Relaxed structures: P63mc CdS(10-10) on I-42d MgSiAs2(110)

5 cells of CdS(10-10) on 3 of MgSiAs2(110), with [2-423] along [001]; the film is strained by −0.3% and −4.5% in the plane and +2.9% along its normal. The learned potential PET-MAD placed the film on the substrate, for up to three pairs of terminations. DFT then relaxed up to 6 Å on each side of the interface, with the rest of the substrate held and the rest of the film rigid, and the same atoms of each slab alone.

The interface (66 As, 60 Cd, 33 Mg, 60 S and 33 Si atoms), relaxed in r2SCAN+rVV10:
252
Lattice="-8.4044 6.5733 0 -3.5095 -13.1466 0 0 0 57.6" pbc="T T F"
As -9.522 -5.946 6.952
As -2.749 -5.946 6.952
As -4.381 0.627 6.952
As -5.035 -8.98 7.385
As -6.667 -2.406 7.385
As -8.299 4.167 7.385
Mg -9.073 -3.511 7.737
Mg -2.3 -3.511 7.737
Mg -3.932 3.062 7.737
Si -11.417 -6.702 7.831
Si -4.644 -6.702 7.831
Si -6.276 -0.128 7.831
As -4.5 -12.236 9.28
As -6.131 -5.662 9.28
As -7.763 0.911 9.28
Si -4.303 -9.877 9.444
Mg -8.592 -6.565 9.369
Mg -1.819 -6.565 9.369
Si -5.935 -3.303 9.444
Mg -3.451 0.008 9.369
Si -7.567 3.27 9.444
As -10.478 -2.567 9.678
As -3.705 -2.567 9.678
As -5.337 4.006 9.678
As -5.441 -9.171 11.405
As -7.073 -2.598 11.405
As -8.705 3.976 11.405
Si -7.689 -9.861 11.582
Mg -5.159 -6.578 11.561
Si -9.32 -3.288 11.582
Si -2.547 -3.288 11.582
Mg -6.791 -0.005 11.561
Mg -0.018 -0.005 11.561
As -9.481 -5.639 11.692
As -2.708 -5.639 11.692
As -4.34 0.935 11.692
As -8.669 -8.92 13.496
As -10.301 -2.346 13.496
As -3.528 -2.346 13.496
Mg -4.325 -9.86 13.646
Si -8.527 -6.573 13.646
Si -1.755 -6.573 13.646
Mg -5.957 -3.287 13.646
Si -3.386 0 13.646
Mg -7.589 3.287 13.646
As -6.284 -5.87 13.796
As -7.916 0.703 13.796
As -1.143 0.703 13.796
As -9.671 -5.87 15.582
As -2.898 -5.87 15.582
As -4.53 0.703 15.582
Si -5.141 -6.573 15.732
Mg -9.343 -3.287 15.732
Mg -2.571 -3.287 15.732
Si -6.773 0 15.732
Si 0 0 15.732
Mg -4.202 3.287 15.732
As -5.283 -8.92 15.883
As -6.915 -2.346 15.883
As -8.546 4.227 15.883
As -4.467 -12.206 17.668
As -6.099 -5.633 17.668
As -7.731 0.94 17.668
Si -4.325 -9.86 17.819
Mg -8.527 -6.573 17.819
Mg -1.755 -6.573 17.819
Si -5.957 -3.287 17.819
Mg -3.386 0 17.819
Si -7.589 3.287 17.819
As -10.487 -2.583 17.969
As -3.714 -2.583 17.969
As -5.346 3.99 17.969
As -5.468 -9.157 19.754
As -7.1 -2.583 19.754
As -8.732 3.99 19.754
Mg -5.141 -6.573 19.905
Si -9.343 -3.287 19.905
Si -2.571 -3.287 19.905
Mg -6.773 0 19.905
Mg 0 0 19.905
Si -4.202 3.287 19.905
As -9.485 -5.633 20.055
As -2.713 -5.633 20.055
As -4.344 0.94 20.055
As -8.669 -8.92 21.841
As -10.301 -2.346 21.841
As -3.528 -2.346 21.841
Mg -4.325 -9.86 21.991
Si -8.527 -6.573 21.991
Si -1.755 -6.573 21.991
Mg -5.957 -3.287 21.991
Si -3.386 0 21.991
Mg -7.589 3.287 21.991
As -6.284 -5.87 22.142
As -7.916 0.703 22.142
As -1.143 0.703 22.142
As -2.862 -5.896 23.949
As -9.708 -5.83 23.889
As -4.53 0.676 23.918
Mg -7.603 -9.916 23.967
Si -6.758 -0.074 24.049
Si -5.104 -6.562 24.1
Mg -9.36 -3.256 24.111
Mg -2.624 -3.302 24.079
Si -0.033 0.022 24.109
As -8.633 4.273 24.083
As -5.223 -8.932 24.312
As -6.891 -2.41 24.337
As -7.731 0.9 25.915
Si -7.653 3.226 25.9
Mg -8.457 -6.509 26.034
As -6.025 -5.629 26.073
As -5.407 4.059 26.068
As -4.453 -12.309 26.157
Si -4.215 -9.968 26.195
Mg -10.158 -0.035 26.222
Mg -3.471 0.073 26.232
Si -5.831 -3.261 26.297
As -3.629 -2.498 26.312
As -10.43 -2.646 26.418
Si -4.181 2.916 27.581
As -8.511 3.763 27.966
As -5.566 -9.157 28.061
As -7.24 -2.305 28.071
Si -2.458 -3.263 28.221
As -9.308 -5.908 28.312
Si -9.308 -3.578 28.299
Mg -5.037 -6.415 28.385
As -2.627 -5.59 28.386
Mg -8.178 6.32 28.428
As -4.641 0.954 28.514
Mg -7.288 1.386 28.484
S -4.85 -10.287 29.924
S -6.641 -2.666 30.333
Cd -2.807 -1.92 30.402
Cd -8.375 -6.808 30.569
S -5.844 -6.537 30.654
Cd -9.477 -2.886 30.684
S -0.332 -1.019 30.748
Cd -3.708 2.095 30.748
Cd -1.843 -5.734 30.825
S -7.724 1.267 30.853
S -8.453 -9.089 31.826
Cd -4.65 -8.405 31.824
Cd -6.357 -0.565 31.845
Cd -7.469 3.59 31.808
Cd -5.386 -4.413 31.866
S -3.875 -0.115 31.951
S -9.354 -5.021 32.144
S -2.97 -3.855 32.108
S -2.197 -7.843 32.157
Cd -11.624 -5.875 32.331
Cd -7.781 -9.013 34.309
S -5.275 -8.573 34.296
S -6.131 -4.571 34.308
S -7.137 -0.667 34.293
S -8.098 3.323 34.303
Cd -3.346 0.155 34.372
Cd -8.577 -5.03 34.518
Cd -2.177 -3.723 34.457
Cd -9.614 -1.103 34.457
S -0.858 0.659 34.486
Cd -4.009 -10.331 35.649
Cd -4.988 -6.387 35.649
Cd -5.967 -2.443 35.649
Cd -6.946 1.501 35.649
Cd -7.925 5.445 35.649
S -8.949 -7.215 35.682
S -2.502 -5.901 35.682
S -9.928 -3.271 35.682
S -3.481 -1.957 35.682
S -4.46 1.987 35.682
S -4.746 -10.504 38.059
Cd -8.211 -7.042 38.093
S -5.725 -6.56 38.059
Cd -1.764 -5.727 38.093
Cd -9.19 -3.098 38.093
S -6.704 -2.616 38.059
Cd -2.743 -1.783 38.093
S -7.683 1.328 38.059
Cd -3.722 2.161 38.093
S -8.662 5.272 38.059
Cd -3.519 -12.303 39.346
Cd -4.498 -8.359 39.346
Cd -5.477 -4.415 39.346
Cd -6.456 -0.471 39.346
Cd -7.435 3.473 39.346
S -8.459 -9.187 39.379
S -9.438 -5.243 39.379
S -2.992 -3.929 39.379
S -10.417 -1.299 39.379
S -3.971 0.015 39.379
S -4.256 -12.476 41.756
Cd -7.721 -9.014 41.79
S -5.235 -8.532 41.756
Cd -8.7 -5.07 41.79
S -6.215 -4.588 41.756
Cd -2.254 -3.755 41.79
Cd -9.679 -1.126 41.79
S -7.193 -0.644 41.756
Cd -3.233 0.189 41.79
S -8.172 3.3 41.756
Cd -4.009 -10.331 43.043
Cd -4.988 -6.387 43.043
Cd -5.967 -2.443 43.043
Cd -6.946 1.501 43.043
Cd -7.925 5.445 43.043
S -8.949 -7.215 43.076
S -2.502 -5.901 43.076
S -9.928 -3.271 43.076
S -3.481 -1.957 43.076
S -4.46 1.987 43.076
S -4.746 -10.504 45.453
Cd -8.211 -7.042 45.486
S -5.725 -6.56 45.453
Cd -1.764 -5.727 45.486
Cd -9.19 -3.098 45.486
S -6.704 -2.616 45.453
Cd -2.743 -1.783 45.486
S -7.683 1.328 45.453
Cd -3.722 2.161 45.486
S -8.662 5.272 45.453
Cd -3.448 -12.275 46.655
Cd -4.427 -8.331 46.655
Cd -5.406 -4.387 46.655
Cd -6.385 -0.443 46.655
Cd -7.364 3.501 46.655
S -8.399 -9.181 46.819
S -9.378 -5.236 46.819
S -2.932 -3.922 46.819
S -10.357 -1.293 46.819
S -3.911 0.022 46.819
S -4.206 -12.473 49.069
S -5.185 -8.529 49.069
S -6.164 -4.585 49.069
S -7.143 -0.641 49.069
S -8.122 3.303 49.069
Cd -7.697 -8.97 49.309
Cd -8.677 -5.026 49.309
Cd -2.23 -3.711 49.309
Cd -9.655 -1.082 49.309
Cd -3.209 0.233 49.309
Cd -3.535 -10.211 49.814
Cd -4.514 -6.267 49.814
Cd -5.493 -2.323 49.814
Cd -6.472 1.621 49.814
Cd -7.451 5.564 49.814
S -8.754 -7.146 50.644
S -2.308 -5.831 50.644
S -9.733 -3.202 50.644
S -3.287 -1.887 50.644
S -4.266 2.057 50.644

The strained slab of P63mc CdS(10-10) alone (60 Cd and 60 S atoms), relaxed in r2SCAN+rVV10:
120
Lattice="-8.4044 6.5733 0 -3.5095 -13.1466 0 0 0 33.6" pbc="T T F"
S -4.505 -10.5 6.722
S -5.483 -6.556 6.724
S -6.459 -2.612 6.725
S -7.441 1.332 6.726
S -8.419 5.276 6.724
Cd -7.69 -6.99 7.554
Cd -8.665 -3.045 7.556
Cd -2.221 -1.733 7.554
Cd -9.647 0.895 7.555
Cd -3.202 2.211 7.556
Cd -3.447 -12.323 8.058
Cd -4.427 -8.381 8.058
Cd -5.404 -4.437 8.06
Cd -6.383 -0.492 8.061
Cd -7.364 3.452 8.059
S -8.362 -9.252 8.3
S -9.34 -5.306 8.299
S -2.892 -3.994 8.3
S -10.319 -1.366 8.299
S -3.871 -0.052 8.301
S -4.148 -12.536 10.551
S -5.127 -8.592 10.551
S -6.107 -4.648 10.552
S -7.087 -0.705 10.552
S -8.065 3.24 10.551
Cd -7.602 -9.054 10.713
Cd -8.583 -5.11 10.712
Cd -2.135 -3.795 10.713
Cd -9.562 -1.166 10.712
Cd -3.113 0.149 10.714
Cd -3.961 -10.398 11.883
S -8.901 -7.283 11.916
Cd -4.94 -6.454 11.883
S -2.454 -5.968 11.916
S -9.88 -3.339 11.916
Cd -5.919 -2.51 11.883
S -3.433 -2.024 11.916
Cd -6.898 1.434 11.883
S -4.412 1.92 11.916
Cd -7.877 5.378 11.883
S -4.698 -10.572 14.293
Cd -8.163 -7.109 14.326
S -5.677 -6.628 14.293
Cd -1.716 -5.795 14.326
Cd -9.142 -3.165 14.326
S -6.656 -2.684 14.293
Cd -2.695 -1.85 14.326
S -7.635 1.26 14.293
Cd -3.674 2.093 14.326
S -8.614 5.204 14.293
Cd -3.471 -12.37 15.579
S -8.411 -9.255 15.613
Cd -4.45 -8.426 15.579
S -9.39 -5.311 15.613
Cd -5.429 -4.482 15.579
S -2.944 -3.996 15.613
S -10.369 -1.367 15.613
Cd -6.408 -0.538 15.579
S -3.923 -0.052 15.613
Cd -7.387 3.406 15.579
S -4.209 -12.543 17.99
Cd -7.673 -9.081 18.023
S -5.188 -8.6 17.99
Cd -8.652 -5.137 18.023
S -6.167 -4.656 17.99
Cd -2.206 -3.822 18.023
Cd -9.631 -1.193 18.023
S -7.146 -0.712 17.99
Cd -3.185 0.121 18.023
S -8.125 3.232 17.99
Cd -3.961 -10.398 19.276
S -8.901 -7.283 19.31
Cd -4.94 -6.454 19.276
S -2.454 -5.968 19.31
S -9.88 -3.339 19.31
Cd -5.919 -2.51 19.276
S -3.433 -2.024 19.31
Cd -6.898 1.434 19.276
S -4.412 1.92 19.31
Cd -7.877 5.378 19.276
S -4.698 -10.572 21.687
Cd -8.163 -7.109 21.72
S -5.677 -6.628 21.687
Cd -1.716 -5.795 21.72
Cd -9.142 -3.165 21.72
S -6.656 -2.684 21.687
Cd -2.695 -1.85 21.72
S -7.635 1.26 21.687
Cd -3.674 2.093 21.72
S -8.614 5.204 21.687
Cd -3.4 -12.343 22.888
Cd -4.379 -8.399 22.888
Cd -5.358 -4.455 22.888
Cd -6.337 -0.511 22.888
Cd -7.316 3.433 22.888
S -8.351 -9.248 23.052
S -9.33 -5.304 23.052
S -2.884 -3.989 23.052
S -10.309 -1.36 23.052
S -3.863 -0.045 23.052
S -4.158 -12.54 25.303
S -5.137 -8.596 25.303
S -6.116 -4.652 25.303
S -7.095 -0.708 25.303
S -8.074 3.236 25.303
Cd -7.65 -9.037 25.543
Cd -8.629 -5.093 25.543
Cd -2.182 -3.779 25.543
Cd -9.608 -1.149 25.543
Cd -3.161 0.165 25.543
Cd -3.487 -10.279 26.047
Cd -4.466 -6.335 26.047
Cd -5.445 -2.391 26.047
Cd -6.424 1.553 26.047
Cd -7.403 5.497 26.047
S -8.706 -7.213 26.878
S -2.26 -5.899 26.878
S -9.685 -3.269 26.878
S -3.239 -1.955 26.878
S -4.218 1.989 26.878
